Relaxed structures from a DFT study of a recoiling N atom in AlN (P63mc); wurtzite structure, bonded to 4 Al, 192-atom cell at 0 K, away from that neighbour, 68° from pointing at a bonded neighbour, 106° from the c axis, on a line that passes 1.4 Å from the N atom 4.1 Å ahead

They can include metastable forms, forms that only their symmetry keeps from distorting, and reference structures, such as a clean host or a free molecule. Many lattices were held, and may come from another functional. Learned potentials proposed many of the starting structures, and made any amorphous part.

A supercell after a recoil (96 Al and 96 N atoms), relaxed in r2SCAN:
192
Lattice="4.6548 8.0624 -9.9511 -4.6548 -8.0624 -9.9511 -4.6548 13.4373 0" pbc="T T T"
N 0.063 1.83 -18.061
N -1.479 4.513 -18.04
N -3.043 7.196 -18.038
N -4.594 9.89 -18.041
N -3.053 12.56 -18.047
Al -1.504 0.933 -17.467
Al -3.048 8.987 -17.453
Al -4.602 11.672 -17.455
Al -3.049 3.613 -17.449
Al 0.028 3.592 -17.44
Al -1.502 6.305 -17.443
N -1.491 0.948 -15.582
N -3.041 3.617 -15.554
N 0.061 3.615 -15.561
N -3.046 8.987 -15.554
N -4.599 11.68 -15.556
N -1.482 11.667 -15.573
N -3.051 14.373 -15.574
N -4.595 6.301 -15.547
N -1.495 6.301 -15.549
N -6.147 8.996 -15.542
N 0.055 8.984 -15.546
Al -1.515 -0.844 -15.014
Al -3.042 1.826 -14.958
Al -4.597 4.51 -14.956
Al -1.5 4.512 -14.956
Al -6.145 7.199 -14.957
Al -3.049 7.197 -14.958
Al -4.595 9.883 -14.969
Al -1.499 9.885 -14.958
Al -3.025 12.582 -15.009
Al 0.058 1.812 -14.95
Al 1.596 4.507 -14.93
Al 0.048 7.2 -14.946
N -1.535 -0.829 -13.152
N -3.003 12.607 -13.152
N -4.597 -0.864 -13.055
N -3.047 1.829 -13.064
N 0.058 1.818 -13.055
N -4.597 4.51 -13.06
N -1.492 4.505 -13.064
N -6.144 7.197 -13.058
N -3.046 7.195 -13.063
N 0.054 7.201 -13.056
N -4.596 9.896 -13.061
N -1.506 9.887 -13.06
N 1.598 9.887 -13.051
N 0.055 12.572 -13.054
N -3.037 -3.547 -13.045
N 1.6 4.511 -13.047
N -1.493 15.26 -13.046
Al -4.594 11.738 -12.655
Al -3.028 -1.742 -12.49
Al -4.591 0.931 -12.466
Al -6.154 3.615 -12.484
Al -3.047 3.613 -12.466
Al 0.055 3.607 -12.454
Al -7.702 6.289 -12.494
Al -4.594 6.297 -12.472
Al -1.494 6.295 -12.471
Al 1.61 6.306 -12.472
Al -6.136 8.986 -12.475
Al -3.051 8.986 -12.46
Al 0.044 8.995 -12.463
Al -1.513 11.686 -12.475
Al 0.052 14.361 -12.453
Al -1.49 17.055 -12.473
Al -1.499 0.927 -12.444
Al -3.042 14.359 -12.436
N -4.586 12.241 -10.924
N -4.583 -4.439 -10.555
N -6.136 -1.759 -10.568
N -3.019 -1.756 -10.569
N -4.597 0.927 -10.566
N -6.155 3.61 -10.579
N -3.055 3.632 -10.57
N 0.061 3.62 -10.565
N -7.721 6.272 -10.591
N -4.601 6.288 -10.569
N -1.479 6.276 -10.576
N 1.608 6.31 -10.575
N -6.169 8.91 -10.564
N -3.032 8.91 -10.569
N 0.039 8.995 -10.567
N 3.153 8.992 -10.582
N -1.517 11.677 -10.576
N 1.608 11.682 -10.569
N 0.065 14.366 -10.559
N -1.481 17.075 -10.577
N 0.051 19.738 -10.589
N -1.538 0.995 -10.547
N -2.997 14.436 -10.545
Al -3.013 -3.547 -10.066
Al -4.6 -6.248 -10.007
Al -6.152 -3.546 -9.989
Al -4.586 -0.862 -9.99
Al -1.471 -0.828 -9.952
Al -6.154 1.816 -9.996
Al 0.062 1.823 -9.975
Al -3.063 1.851 -9.961
Al -7.712 4.49 -9.997
Al -4.605 4.502 -9.985
Al -1.489 4.495 -9.974
Al 1.613 4.513 -9.989
Al -6.177 7.13 -9.992
Al -3.022 7.138 -9.973
Al 0.054 7.2 -9.987
Al 3.159 7.198 -9.995
Al -1.529 9.889 -9.97
Al 1.595 9.887 -9.994
Al 0.041 12.571 -9.982
Al -1.473 15.293 -9.964
Al 1.614 15.261 -9.986
Al 0.061 17.954 -9.99
Al -3.05 12.609 -9.949
Al -4.594 9.59 -9.82
N -4.613 11.336 -9.724
N -4.607 -0.873 -8.088
N -6.153 1.814 -8.097
N -3.065 1.846 -8.063
N 0.058 1.832 -8.068
N -4.604 4.509 -8.088
N -1.492 4.502 -8.075
N 1.611 4.514 -8.088
N -6.175 7.16 -8.093
N -3.034 7.159 -8.073
N 0.052 7.2 -8.088
N 3.161 7.203 -8.093
N -1.51 9.882 -8.07
N 1.604 9.89 -8.097
N 0.069 12.572 -8.084
N -1.477 15.288 -8.066
N -1.561 -0.8 -8.033
N -2.981 12.639 -8.034
N -4.609 9.702 -7.923
Al -4.591 11.644 -7.726
Al -3.054 -1.682 -7.459
Al -4.603 0.936 -7.492
Al -1.503 0.966 -7.466
Al -6.148 3.603 -7.511
Al -3.051 3.626 -7.48
Al 0.064 3.617 -7.488
Al -7.718 6.28 -7.504
Al -4.596 6.287 -7.485
Al -1.483 6.285 -7.481
Al 1.602 6.303 -7.511
Al 0.054 8.992 -7.498
Al -1.491 11.686 -7.479
Al -3.033 14.393 -7.47
Al 0.056 14.365 -7.495
Al -1.49 17.065 -7.491
Al -6.144 8.895 -7.411
Al -3.011 8.932 -7.426
N -4.598 11.666 -5.675
N -3.058 -1.776 -5.593
N -1.497 0.943 -5.571
N -3.046 3.62 -5.582
N 0.062 3.621 -5.585
N -4.605 6.302 -5.589
N -1.492 6.296 -5.584
N 1.598 6.299 -5.619
N -6.186 8.97 -5.556
N 0.066 8.988 -5.599
N -1.482 11.668 -5.584
N -3.045 14.381 -5.573
N -3.021 8.965 -5.548
Al -3.063 12.56 -5.054
Al -1.466 -0.873 -5.047
Al -3.052 1.825 -4.996
Al 0.059 1.83 -4.995
Al -4.602 4.507 -4.998
Al -1.491 4.508 -4.995
Al 1.613 4.517 -5.005
Al -6.161 7.176 -4.975
Al -3.045 7.182 -4.979
Al 0.058 7.199 -5.006
Al -4.592 9.897 -5.049
Al -1.481 9.883 -4.99
N -1.497 -0.868 -3.132
N 0.055 1.829 -3.095
N -1.492 4.508 -3.095
N -3.047 7.186 -3.09
N -4.6 9.884 -3.134
N -1.489 9.882 -3.097
N -3.051 12.566 -3.135
Al -1.502 0.922 -2.534
Al -3.052 3.616 -2.515
Al 0.061 3.618 -2.523
Al -1.491 6.303 -2.514
Al -3.052 8.989 -2.533
Al -4.6 11.672 -2.542
N -3.049 8.988 -0.63

A supercell after a recoil (96 Al and 96 N atoms), relaxed in r2SCAN:
192
Lattice="4.6548 8.0624 -9.9511 -4.6548 -8.0624 -9.9511 -4.6548 13.4373 0" pbc="T T T"
N 0.063 1.831 -18.046
N -1.475 4.519 -18.033
N -3.04 7.204 -18.034
N -4.598 9.889 -18.037
N -3.051 12.574 -18.043
Al -1.504 0.923 -17.448
Al -3.046 3.612 -17.438
Al 0.017 3.586 -17.423
Al -1.508 6.307 -17.428
Al -3.051 8.993 -17.44
Al -4.601 11.677 -17.447
N -1.493 0.93 -15.56
N -6.16 8.989 -15.555
N -3.045 8.988 -15.551
N -4.596 11.679 -15.561
N -1.494 11.672 -15.551
N -3.051 14.367 -15.555
N -3.04 3.613 -15.546
N 0.061 3.61 -15.549
N -4.596 6.304 -15.541
N -1.498 6.298 -15.539
N 0.046 8.985 -15.533
Al -1.5 -0.871 -14.97
Al -3.046 1.817 -14.955
Al -4.6 4.51 -14.964
Al -6.153 7.198 -14.965
Al -4.605 9.885 -14.967
Al -3.044 12.57 -14.952
Al 0.054 1.803 -14.936
Al -1.502 4.51 -14.942
Al 1.598 4.503 -14.93
Al -3.052 7.203 -14.943
Al 0.039 7.2 -14.933
Al -1.508 9.89 -14.934
N -4.604 -0.862 -13.059
N -1.518 -0.874 -13.104
N -3.051 1.821 -13.065
N -4.603 4.509 -13.067
N -1.493 4.501 -13.054
N -6.157 7.192 -13.061
N -3.046 7.193 -13.055
N -4.616 9.869 -13.102
N -3.012 12.593 -13.085
N 0.064 12.578 -13.056
N -1.49 15.27 -13.06
N -3.052 -3.553 -13.045
N 0.053 1.813 -13.045
N 1.601 4.506 -13.048
N 0.052 7.196 -13.047
N -1.505 9.888 -13.039
N 1.6 9.886 -13.049
Al -3.04 -1.747 -12.493
Al -4.6 0.934 -12.475
Al -6.155 3.616 -12.482
Al -3.052 3.61 -12.47
Al -7.706 6.295 -12.484
Al -4.598 6.3 -12.475
Al -1.5 6.294 -12.457
Al 1.602 6.299 -12.458
Al -6.136 8.99 -12.496
Al 0.045 8.992 -12.452
Al 0.056 14.367 -12.463
Al -1.493 17.051 -12.46
Al -1.497 0.902 -12.444
Al 0.052 3.599 -12.446
Al -3.067 9 -12.443
Al -4.563 11.697 -12.437
Al -1.497 11.685 -12.437
Al -3.041 14.357 -12.437
N -3.999 11.148 -10.708
N -4.758 12.464 -10.704
N -4.582 -4.444 -10.559
N -6.154 -1.757 -10.575
N -3.081 -1.749 -10.555
N -4.621 0.937 -10.569
N -1.593 1.063 -10.556
N -6.162 3.617 -10.58
N 0.066 3.599 -10.559
N -3.076 3.655 -10.571
N -7.713 6.293 -10.582
N -4.611 6.295 -10.569
N -1.468 6.252 -10.565
N 1.609 6.301 -10.567
N -2.974 8.838 -10.554
N -6.159 8.959 -10.559
N 0.062 8.987 -10.56
N 3.161 8.99 -10.574
N -1.376 11.708 -10.557
N 1.65 11.681 -10.565
N -2.957 14.444 -10.559
N 0.089 14.385 -10.567
N -1.475 17.081 -10.569
N 0.054 19.747 -10.581
Al -3.031 -3.543 -10.079
Al -4.6 -6.247 -9.994
Al -6.136 -3.541 -9.985
Al -4.636 -0.849 -9.985
Al -6.167 1.832 -9.986
Al 0.07 1.782 -9.993
Al -3.108 1.893 -9.964
Al -7.711 4.506 -9.989
Al -4.622 4.518 -9.981
Al -1.485 4.477 -9.974
Al 1.609 4.504 -9.982
Al -3.014 7.109 -9.967
Al -6.169 7.165 -9.991
Al 0.054 7.195 -9.981
Al 3.156 7.197 -9.987
Al -1.51 9.905 -9.996
Al 1.606 9.889 -9.986
Al -3.006 12.592 -10.022
Al 0.111 12.597 -9.971
Al -1.45 15.295 -9.97
Al 1.616 15.277 -9.982
Al 0.061 17.963 -9.982
Al -1.658 -0.697 -9.926
Al -4.533 9.662 -9.929
N -4.61 -0.869 -8.08
N -1.541 -0.869 -8.052
N -6.158 1.824 -8.088
N -3.073 1.832 -8.062
N 0.048 1.808 -8.081
N -4.613 4.511 -8.082
N -1.5 4.496 -8.073
N 1.604 4.506 -8.086
N -6.169 7.196 -8.089
N -3.051 7.172 -8.066
N 0.05 7.195 -8.084
N 3.157 7.2 -8.09
N -4.625 9.851 -8.057
N -1.506 9.885 -8.087
N 1.609 9.89 -8.086
N -3.049 12.57 -8.099
N 0.078 12.584 -8.07
N -1.482 15.268 -8.071
Al -3.075 -1.721 -7.456
Al -4.617 0.938 -7.475
Al -1.508 0.949 -7.475
Al -6.159 3.611 -7.489
Al -3.059 3.622 -7.476
Al 0.057 3.602 -7.497
Al -7.711 6.29 -7.487
Al -4.603 6.291 -7.482
Al -1.491 6.288 -7.484
Al 1.602 6.297 -7.502
Al -6.13 8.949 -7.461
Al -3.033 8.971 -7.485
Al 0.051 8.99 -7.505
Al -4.597 11.679 -7.526
Al -1.495 11.682 -7.516
Al -3.043 14.359 -7.512
Al 0.062 14.372 -7.484
Al -1.497 17.055 -7.494
N -3.062 -1.776 -5.588
N -1.506 0.927 -5.584
N -3.053 3.616 -5.583
N 0.054 3.61 -5.592
N -4.609 6.304 -5.593
N -1.497 6.298 -5.589
N 1.599 6.296 -5.61
N -6.17 8.99 -5.595
N -3.051 8.986 -5.595
N 0.055 8.989 -5.605
N -4.606 11.674 -5.619
N -1.495 11.677 -5.609
N -3.05 14.362 -5.603
Al -1.493 -0.867 -5.009
Al -3.058 1.826 -4.992
Al 0.057 1.82 -5.009
Al -4.607 4.51 -4.992
Al -1.497 4.507 -5.002
Al 1.606 4.511 -5.009
Al -6.159 7.186 -4.988
Al -3.05 7.194 -5.004
Al 0.057 7.199 -5.01
Al -4.597 9.89 -5.014
Al -1.494 9.887 -5.016
Al -3.048 12.57 -5.026
N -1.504 -0.869 -3.115
N 0.05 1.821 -3.107
N -1.493 4.51 -3.103
N -3.047 7.201 -3.111
N -4.604 9.888 -3.122
N -1.5 9.887 -3.118
N -3.055 12.57 -3.124
Al -1.504 0.924 -2.522
Al -3.05 3.618 -2.511
Al 0.053 3.612 -2.53
Al -1.499 6.305 -2.525
Al -3.05 8.992 -2.528
Al -4.603 11.676 -2.527
N -3.05 9 -0.628
